Relaxed structures from a DFT study of gaseous AlMe2(hfac); name: (hexafluoroacetylacetonato)dimethylaluminium

They can include metastable forms and fragments. An ion may have rearranged or come apart. Learned potentials proposed many of the starting structures.

The neutral form of AlMe2(hfac) (1 Al, 7 C, 6 F, 7 H and 2 O atoms, singlet), relaxed in ωB97X-D3(BJ):
23
pbc="F F F"
Al -0.996 0.807 0.837
C -2.33 -0.218 1.811
H -3.355 0.049 1.5
H -2.268 -0.037 2.898
H -2.216 -1.305 1.655
C -0.814 2.742 0.827
H -1.723 3.233 0.44
H -0.643 3.14 1.842
H 0.029 3.079 0.199
F 0.616 -1.449 -3.592
C -0.394 -0.806 -2.988
F -0.647 0.315 -3.673
F -1.479 -1.59 -3.036
C -0.068 -0.465 -1.517
O -0.971 0.202 -0.942
C 1.134 -0.905 -0.951
C 1.418 -0.603 0.386
C 2.743 -1.085 1.017
F 3.467 -1.828 0.167
F 2.487 -1.822 2.104
F 3.48 -0.028 1.381
O 0.69 0.052 1.181
H 1.841 -1.478 -1.544

The cation of AlMe2(hfac) (1 Al, 7 C, 6 F, 7 H and 2 O atoms, charge +1, doublet), relaxed in ωB97X-D3(BJ):
23
pbc="F F F"
Al -1.012 0.369 0.829
C -2.525 0.121 1.996
H -3.42 0.624 1.601
H -2.314 0.492 3.009
H -2.717 -0.965 2.044
C -0.85 2.575 0.841
H -1.804 2.861 0.382
H -0.72 2.793 1.907
H 0.047 2.592 0.204
F 0.682 -1.398 -3.675
C -0.329 -0.787 -3.061
F -0.533 0.405 -3.628
F -1.43 -1.527 -3.175
C -0.02 -0.567 -1.562
O -0.994 -0.048 -0.91
C 1.223 -0.904 -1.023
C 1.481 -0.685 0.331
C 2.854 -1.035 0.952
F 3.684 -1.528 0.035
F 2.675 -1.935 1.918
F 3.381 0.076 1.472
O 0.652 -0.187 1.173
H 1.991 -1.341 -1.659

The anion of AlMe2(hfac) (1 Al, 7 C, 6 F, 7 H and 2 O atoms, charge -1, doublet), relaxed in ωB97X-D3(BJ):
23
pbc="F F F"
Al 0.478 0.089 -1.327
C -0.654 -0.256 -2.912
H -1.688 -0.518 -2.623
H -0.711 0.63 -3.572
H -0.261 -1.091 -3.522
C 2.36 0.576 -1.701
H 2.927 0.749 -0.769
H 2.433 1.499 -2.306
H 2.883 -0.222 -2.26
F -0.638 -3.558 1.179
C 0.039 -2.551 1.793
F -0.457 -2.47 3.052
F 1.318 -2.999 1.914
C -0.051 -1.252 1.04
O 0.423 -1.327 -0.194
C -0.592 -0.11 1.635
C -0.692 1.114 0.968
C -1.305 2.313 1.635
F -0.465 3.381 1.667
F -1.671 2.077 2.92
F -2.423 2.754 0.996
O -0.299 1.347 -0.275
H -0.952 -0.176 2.661
